Relaxed surfaces of HgAs2 (C2/m)

Miller indices refer to the conventional cell with roughly a = 11.2 Å, b = 3.6 Å, c = 4.7 Å, beta = 128.1°. A slab's termination, or an adsorbate's site, needn't be the most stable one. Unless it was free, the lattice is the bulk crystal's, which may come from another functional.

A (001) slab (8 As and 4 Hg atoms), relaxed in r2SCAN+D4:
12
Lattice="3.5881 0 0 1.7941 5.7 0 0 0 26.4762" pbc="T T F"
As 1.794 3.178 7.014
Hg 1.794 5.643 7.838
As 3.588 2.457 8.529
As 3.588 5.284 10.678
Hg 1.794 2.066 11.42
As 1.794 4.544 12.171
As 3.588 1.67 14.306
Hg 3.588 4.148 15.056
As 1.794 0.93 15.799
As 1.794 3.757 17.947
Hg 3.588 0.572 18.638
As 3.588 3.036 19.462
